Relaxed surfaces of TlIr2As2 (I4/mmm)

Miller indices refer to the conventional cell with roughly a = 4.0 Å, c = 13.4 Å. A slab's termination, or an adsorbate's site, needn't be the most stable one. Unless it was free, the lattice is the bulk crystal's, which may come from another functional.

A (001) slab (8 As, 8 Ir and 4 Tl atoms), relaxed in r2SCAN with the first 6 atoms held:
20
Lattice="4.0109 0 0 0 8.0218 0 0 0 27.8297" pbc="T T F"
As 0 0 11.955
As 0 4.011 11.955
Tl 2.005 2.005 13.915
Tl 2.005 6.016 13.915
As 0 0 15.875
As 0 4.011 15.875
Tl 0 0 7.761
As 2.005 2.077 9.147
As 2.005 5.944 9.147
Ir 2.005 0 10.502
Ir 0 1.997 10.545
Ir 0 6.025 10.545
Ir 2.005 4.011 10.598
Ir 2.005 4.011 17.231
Ir 2.005 0 17.327
Ir 0 1.997 17.284
Ir 0 6.025 17.284
As 2.005 2.077 18.683
As 2.005 5.944 18.683
Tl 0 0 20.068

A (101) slab (16 As, 16 Ir and 8 Tl atoms), relaxed in r2SCAN with the first 18 atoms held:
40
Lattice="4.0109 0 0 0 14.0158 0 0 0 29.7726" pbc="T T F"
Ir 2.005 2.069 12.004
Ir 0 9.077 12.004
As 0 3.409 12.404
As 2.005 10.416 12.404
As 2.005 0.156 13.526
As 0 7.164 13.526
Ir 0 1.495 13.926
Ir 2.005 8.503 13.926
Tl 2.005 4.712 14.886
Tl 0 11.72 14.886
Ir 2.005 0.921 15.847
Ir 0 7.929 15.847
As 0 2.261 16.247
As 2.005 9.269 16.247
As 0 6.016 17.369
As 2.005 13.024 17.369
Ir 0 0.348 17.769
Ir 2.005 7.355 17.769
Tl 0 2.108 6.193
Ir 2.005 3.165 8.232
As 0 4.423 8.293
Ir 0 10.197 8.274
As 2.005 11.433 8.319
As 2.005 1.286 9.692
As 0 8.293 9.695
Ir 0 2.649 10.099
Ir 2.005 9.663 10.103
Tl 2.005 5.607 10.561
Tl 0 12.651 10.561
Tl 2.005 3.781 19.212
Tl 0 10.825 19.211
Ir 0 6.769 19.67
Ir 2.005 13.783 19.673
As 0 1.131 20.08
As 2.005 8.14 20.078
As 0 5 21.454
Ir 2.005 6.236 21.498
As 2.005 12.01 21.48
Ir 0 13.267 21.541
Tl 2.005 0.309 23.579

A (101) slab (24 As, 24 Ir and 12 Tl atoms), relaxed in r2SCAN with the first 18 atoms held:
60
Lattice="4.0109 0 0 0 14.0158 0 0 0 37.4589" pbc="T T F"
Ir 2.005 0.921 15.847
Ir 0 7.929 15.847
As 0 2.261 16.247
As 2.005 9.269 16.247
As 0 6.016 17.369
As 2.005 13.024 17.369
Ir 0 0.348 17.769
Ir 2.005 7.355 17.769
Tl 2.005 3.565 18.729
Tl 0 10.572 18.729
Ir 0 6.782 19.69
Ir 2.005 13.789 19.69
As 0 1.113 20.09
As 2.005 8.121 20.09
As 0 4.868 21.212
As 2.005 11.876 21.212
Ir 2.005 6.208 21.612
Ir 0 13.216 21.612
Tl 0 1.991 6.242
Ir 2.005 3.118 8.235
As 0 4.378 8.257
Ir 0 10.172 8.285
As 2.005 11.412 8.306
As 2.005 1.269 9.732
As 0 8.282 9.724
Ir 0 2.638 10.109
Ir 2.005 9.655 10.114
Tl 2.005 5.584 10.495
Tl 0 12.638 10.525
Ir 2.005 2.102 12.037
Ir 0 9.096 12.031
As 0 3.432 12.394
As 2.005 10.429 12.401
As 2.005 0.181 13.505
As 0 7.179 13.508
Ir 0 1.505 13.94
Ir 2.005 8.506 13.94
Tl 2.005 4.736 14.82
Tl 0 11.751 14.827
Tl 2.005 2.386 22.632
Tl 0 9.401 22.639
Ir 0 5.631 23.519
Ir 2.005 12.632 23.519
As 2.005 6.958 23.951
As 0 13.956 23.954
As 0 3.708 25.058
As 2.005 10.705 25.065
Ir 2.005 5.041 25.427
Ir 0 12.035 25.422
Tl 2.005 1.499 26.934
Tl 0 8.553 26.964
Ir 0 4.482 27.345
Ir 2.005 11.499 27.35
As 2.005 5.855 27.734
As 0 12.868 27.727
As 0 2.725 29.153
Ir 2.005 3.965 29.174
As 2.005 9.759 29.202
Ir 0 11.019 29.224
Tl 2.005 12.146 31.217

A (001) slab (4 As, 4 Ir and 2 Tl atoms), relaxed in r2SCAN with the first 4 atoms held:
10
Lattice="4.0109 0 0 0 4.0109 0 0 0 25.87" pbc="T T F"
Tl 0 0 11.955
As 2.005 2.005 13.915
Ir 2.005 0 15.313
Ir 0 2.005 15.313
As 0 0 7.29
Ir 2.005 0 8.689
Ir 0 2.005 8.689
As 2.005 2.005 10.073
As 0 0 16.73
Tl 2.005 2.005 18.149

A (110) slab (24 As, 24 Ir and 12 Tl atoms), relaxed in r2SCAN with the first 26 atoms held:
60
Lattice="5.6722 0 0 0 13.4297 0 0 0 31.4167" pbc="T T F"
Tl 0 0 12.872
As 2.836 1.96 12.872
As 0 4.755 12.872
Tl 2.836 6.715 12.872
As 0 8.675 12.872
As 2.836 11.47 12.872
Ir 1.418 3.357 14.29
Ir 4.254 3.357 14.29
Ir 1.418 10.072 14.29
Ir 4.254 10.072 14.29
Tl 2.836 0 15.708
As 0 1.96 15.708
As 2.836 4.755 15.708
Tl 0 6.715 15.708
As 2.836 8.675 15.708
As 0 11.47 15.708
Ir 1.418 3.357 17.126
Ir 4.254 3.357 17.126
Ir 1.418 10.072 17.126
Ir 4.254 10.072 17.126
Tl 0 0 18.544
As 2.836 1.96 18.544
As 0 4.755 18.544
Tl 2.836 6.715 18.544
As 0 8.675 18.544
As 2.836 11.47 18.544
Tl 0 0 6.474
As 0 3.054 7.03
As 0 10.375 7.03
Tl 2.836 0 8.435
Ir 1.47 2.48 8.744
Ir 4.202 2.48 8.744
Ir 1.47 10.95 8.744
Ir 4.202 10.95 8.744
As 2.836 4.291 9.662
As 2.836 9.139 9.662
Tl 0 6.715 10.03
As 0 1.64 10.411
As 0 11.79 10.411
Ir 1.418 3.339 11.468
Ir 4.254 3.339 11.468
Ir 1.418 10.09 11.468
Ir 4.254 10.09 11.468
Ir 1.418 3.376 19.949
Ir 4.254 3.376 19.949
Ir 1.418 10.054 19.949
Ir 4.254 10.054 19.949
As 2.836 5.075 21.006
As 2.836 8.354 21.006
Tl 2.836 0 21.386
As 0 2.424 21.755
As 0 11.005 21.755
Ir 1.366 4.235 22.672
Ir 4.307 4.235 22.672
Ir 1.366 9.195 22.672
Ir 4.307 9.195 22.672
Tl 0 6.715 22.982
As 2.836 3.661 24.387
As 2.836 9.769 24.387
Tl 2.836 6.715 24.943

A (305) slab (18 As, 18 Ir and 9 Tl atoms), relaxed in r2SCAN with the first 19 atoms held:
45
Lattice="4.0109 0 0 -2.0054 22.5021 0 0 0 25.8192" pbc="T T F"
As 0 5.978 10.791
Ir 2.005 15.028 10.815
Ir 2.005 7.23 11.414
As 0 16.28 11.438
Tl 2.005 3.33 11.713
As 2.005 12.883 11.988
Ir 0 21.933 12.012
As 0 0.682 12.635
Ir 0 14.135 12.61
Tl 0 10.235 12.91
Ir 0 6.336 13.209
As 0 19.788 13.184
As 2.005 7.587 13.832
Ir 2.005 21.04 13.807
Tl 2.005 17.14 14.106
As 0 4.191 14.381
Ir 2.005 13.241 14.406
Ir 2.005 5.442 15.004
As 0 14.492 15.029
As 0 8.306 7.121
Tl 0 11.461 7.565
Tl 2.005 5.886 7.977
Ir 2.005 9.207 7.993
Tl 2.005 17.942 8.187
As 2.005 14.802 8.363
Ir 2.005 1.238 8.614
As 0 2.423 8.963
Ir 0 15.86 9.079
As 0 21.547 9.611
Ir 0 8.155 9.659
Ir 0 0.325 10.254
As 2.005 9.415 10.348
As 2.005 11.055 15.471
Ir 0 20.145 15.565
Ir 0 12.316 16.16
As 2.005 21.426 16.208
Ir 0 4.611 16.74
As 0 18.048 16.856
Ir 2.005 19.232 17.205
As 2.005 5.669 17.456
Tl 2.005 2.529 17.633
Ir 2.005 11.263 17.826
Tl 2.005 14.585 17.842
Tl 0 9.009 18.255
As 0 12.165 18.698

A (215) slab (28 As, 28 Ir and 14 Tl atoms), relaxed in r2SCAN with the first 28 atoms held:
70
Lattice="9.2362 0 0 -0.5274 15.6812 0 0 0 24.8417" pbc="T T F"
As 0.317 0.85 10.526
As 4.671 8.69 10.526
Ir 7.231 0.088 10.556
Ir 2.349 7.928 10.556
As 8.392 4.573 11.333
Ir 1.478 5.334 11.302
As 3.51 12.413 11.333
Ir 5.832 13.175 11.302
Tl 3.484 0.117 11.675
Tl 7.838 7.958 11.675
Ir 0.607 2.74 12.048
As 2.93 3.502 12.018
Ir 4.962 10.581 12.048
As 7.284 11.343 12.018
Ir 8.972 0.146 12.794
As 1.768 7.225 12.824
Ir 4.091 7.987 12.794
As 6.123 15.066 12.824
Tl 6.096 2.77 13.167
Tl 1.214 10.61 13.167
Ir 3.22 5.393 13.54
As 5.542 6.155 13.509
Ir 7.574 13.234 13.54
As 0.661 13.996 13.509
As 0.026 2.037 14.316
Ir 2.349 2.799 14.285
As 4.381 9.878 14.316
Ir 6.703 10.64 14.285
Tl 5.645 0.681 5.814
Tl 0.807 8.51 5.773
Tl 1.08 12.847 6.819
Tl 5.735 5.061 6.996
As 8.549 3.411 7.537
As 3.779 11.199 7.576
Ir 6.358 2.53 7.735
Ir 1.578 10.334 7.691
As 7.561 7.061 8.307
As 2.635 14.869 8.308
Ir 5.3 0.048 8.546
Ir 0.471 7.877 8.502
Tl 2.41 2.742 8.678
Ir 8.914 5.257 9.047
As 2.004 6.082 9.008
Ir 4.022 13.09 9.048
As 6.335 13.922 9.009
Ir 8.142 2.678 9.809
Ir 3.255 10.511 9.824
As 0.879 9.817 9.893
As 5.767 1.97 9.952
As 3.819 0.911 14.949
As 8.167 8.758 14.89
Ir 1.443 0.216 15.018
Ir 5.792 8.05 15.033
As 2.694 4.645 15.834
Ir 5.02 5.471 15.795
As 7.072 12.487 15.833
Ir 0.149 13.319 15.794
Tl 2.288 7.985 16.164
Ir 4.227 2.85 16.34
Ir 8.634 10.68 16.296
As 6.374 3.667 16.534
As 1.536 11.54 16.534
Ir 7.576 8.197 17.107
Ir 3.12 0.394 17.151
As 5.385 7.316 17.305
As 0.391 15.21 17.265
Tl 8.199 5.667 17.846
Tl 3.09 13.562 18.023
Tl 8.289 10.046 19.028
Tl 3.891 2.218 19.069

A (101) slab (8 As, 8 Ir and 4 Tl atoms), relaxed in r2SCAN with the first 7 atoms held:
20
Lattice="4.0109 0 0 -2.0054 7.0079 0 0 0 28.8118" pbc="T T F"
Ir 2.005 2.069 12.004
As 0 3.409 12.404
As 2.005 0.156 13.526
Ir 0 1.495 13.926
Tl 2.005 4.712 14.886
Ir 2.005 0.921 15.847
As 0 2.261 16.247
Tl 0 2.064 6.222
Ir 2.005 3.156 8.227
As 0 4.414 8.284
As 2.005 1.28 9.695
Ir 0 2.647 10.099
Tl 2.005 5.592 10.57
As 0 6.025 17.391
Ir 0 0.357 17.756
Tl 2.005 3.823 19.257
Ir 0 6.812 19.676
As 0 1.179 20.056
As 0 5.068 21.483
Ir 2.005 6.306 21.508

A (101) slab (12 As, 12 Ir and 6 Tl atoms), relaxed in r2SCAN with the first 7 atoms held:
30
Lattice="4.0109 0 0 -2.0054 7.0079 0 0 0 36.4981" pbc="T T F"
Ir 2.005 0.921 15.847
As 0 2.261 16.247
As 0 6.016 17.369
Ir 0 0.348 17.769
Tl 2.005 3.565 18.729
Ir 0 6.782 19.69
As 0 1.113 20.09
Tl 0.001 1.939 6.268
Ir 2.006 3.102 8.232
As 0 4.361 8.245
As 2.006 1.257 9.736
Ir 0 2.631 10.107
Tl 2.006 5.556 10.506
Ir 2.006 2.097 12.037
As 0 3.427 12.394
As 2.006 0.176 13.505
Ir 0 1.501 13.94
Tl 2.006 4.736 14.826
As 0 4.874 21.222
Ir 2.005 6.216 21.61
Tl 2.005 2.389 22.64
Ir 0 5.642 23.523
As 2.005 6.968 23.951
As 0 3.72 25.064
Ir 2.005 5.054 25.432
Tl 2.004 1.514 26.956
Ir 0 4.499 27.35
As 2.005 5.874 27.734
As 0 2.753 29.164
Ir 2.005 3.992 29.181

A (102) slab (14 As, 14 Ir and 7 Tl atoms), relaxed in r2SCAN with the first 13 atoms held:
35
Lattice="4.0109 0 0 0 15.643 0 0 0 26.1637" pbc="T T F"
Tl 2.005 2.68 11.36
Ir 2.005 6.59 11.36
Ir 2.005 14.412 11.36
As 0 15.612 12.077
As 2.005 12.183 12.365
Ir 0 5.562 13.082
Tl 0 9.473 13.082
Ir 0 13.383 13.082
As 2.005 6.762 13.799
As 0 3.334 14.087
Tl 2.005 0.623 14.804
Ir 2.005 4.534 14.804
Ir 2.005 12.355 14.804
As 0 7.817 7.123
Tl 0 10.947 7.562
Tl 2.005 5.374 7.832
Ir 2.005 8.691 8.027
Ir 2.005 0.879 8.132
As 0 2.042 8.595
As 2.005 14.253 8.919
Ir 0 7.629 9.66
Ir 0 15.464 9.681
As 2.005 8.843 10.399
As 0 5.405 10.642
As 0 13.541 15.522
As 2.005 10.102 15.765
Ir 0 3.482 16.483
Ir 0 11.317 16.504
As 2.005 4.692 17.244
As 0 1.261 17.569
Ir 2.005 2.423 18.032
Ir 2.005 10.254 18.136
Tl 2.005 13.571 18.331
Tl 0 7.998 18.602
As 0 11.128 19.04

A (213) slab (14 As, 14 Ir and 7 Tl atoms), relaxed in r2SCAN with the first 13 atoms held:
35
Lattice="7.2892 0 0 1.1035 8.9005 0 0 0 25.2227" pbc="T T F"
As 6.887 0.954 10.843
Tl 5.082 3.889 10.946
As 3.277 6.824 11.05
Ir 1.438 5.244 11.363
Ir 1.438 7.955 12.195
As 6.887 6.376 12.508
Tl 3.979 0.41 12.611
As 2.173 3.345 12.715
Ir 0.334 1.766 13.028
Ir 7.623 4.477 13.86
As 5.784 2.898 14.173
Tl 3.979 5.833 14.276
As 2.173 8.768 14.38
Tl 1.944 2.709 5.582
Tl 4.815 7.439 6.245
Ir 2.446 0.664 7.367
As 1.846 7.927 7.532
As 4.344 4.897 7.727
Ir 2.714 3.332 8.22
Ir 2.592 6.05 8.844
As 0.771 4.422 9.14
As 3.321 1.351 9.458
Ir 2.505 8.714 9.719
Ir 1.426 2.527 10.567
Ir 7.635 7.195 14.656
Ir 6.556 1.007 15.504
As 5.74 8.37 15.764
As 1.001 5.299 16.082
Ir 6.469 3.671 16.378
Ir 6.347 6.389 17.002
As 4.717 4.824 17.496
As 7.215 1.794 17.691
Ir 5.512 0.157 17.856
Tl 4.246 2.282 18.978
Tl 7.117 7.012 19.641

A (105) slab (24 As, 24 Ir and 12 Tl atoms), relaxed in r2SCAN with the first 22 atoms held:
60
Lattice="4.0109 0 0 0 24.1358 0 0 0 27.7905" pbc="T T F"
Tl 2.005 5.403 11.663
Tl 0 17.47 11.663
As 0 8.159 12.176
Ir 0 10.603 12.221
As 2.005 20.227 12.176
Ir 2.005 22.671 12.221
Ir 2.005 8.937 13.337
Ir 0 21.005 13.337
As 2.005 11.381 13.383
As 0 23.449 13.383
Tl 2.005 2.07 13.895
Tl 0 14.138 13.895
As 0 4.827 14.408
As 2.005 16.895 14.408
Ir 0 7.271 14.453
Ir 2.005 19.339 14.453
Ir 2.005 5.604 15.569
As 2.005 8.048 15.615
Ir 0 17.672 15.569
As 0 20.116 15.615
Tl 0 10.805 16.127
Tl 2.005 22.873 16.127
Tl 0 18.351 5.627
Tl 2.005 6.603 5.804
Tl 0 0.355 7.58
As 2.005 2.874 7.645
As 0 14.789 7.771
Ir 0 17.201 8.015
Ir 2.005 5.237 8.08
Ir 0 3.49 8.892
As 2.005 18.056 8.929
As 0 6.023 9.027
Ir 2.005 15.561 8.97
Ir 2.005 1.753 9.888
As 0 11.447 9.935
As 2.005 23.412 9.925
Ir 0 13.883 10.035
Ir 0 0.114 11.037
As 0 2.534 11.086
Ir 2.005 12.219 11.101
As 2.005 14.651 11.193
As 0 1.557 16.597
Ir 0 3.988 16.689
As 2.005 13.674 16.705
Ir 2.005 16.094 16.754
Ir 2.005 2.324 17.755
As 2.005 4.76 17.855
Ir 0 14.454 17.902
As 0 16.932 17.865
Ir 0 0.647 18.821
As 2.005 10.185 18.763
Ir 2.005 12.718 18.898
As 0 22.287 18.861
Ir 0 10.971 19.71
Ir 2.005 23.142 19.776
As 2.005 1.419 20.02
As 0 13.334 20.146
Tl 2.005 15.853 20.211
Tl 0 9.605 21.987
Tl 2.005 21.992 22.164
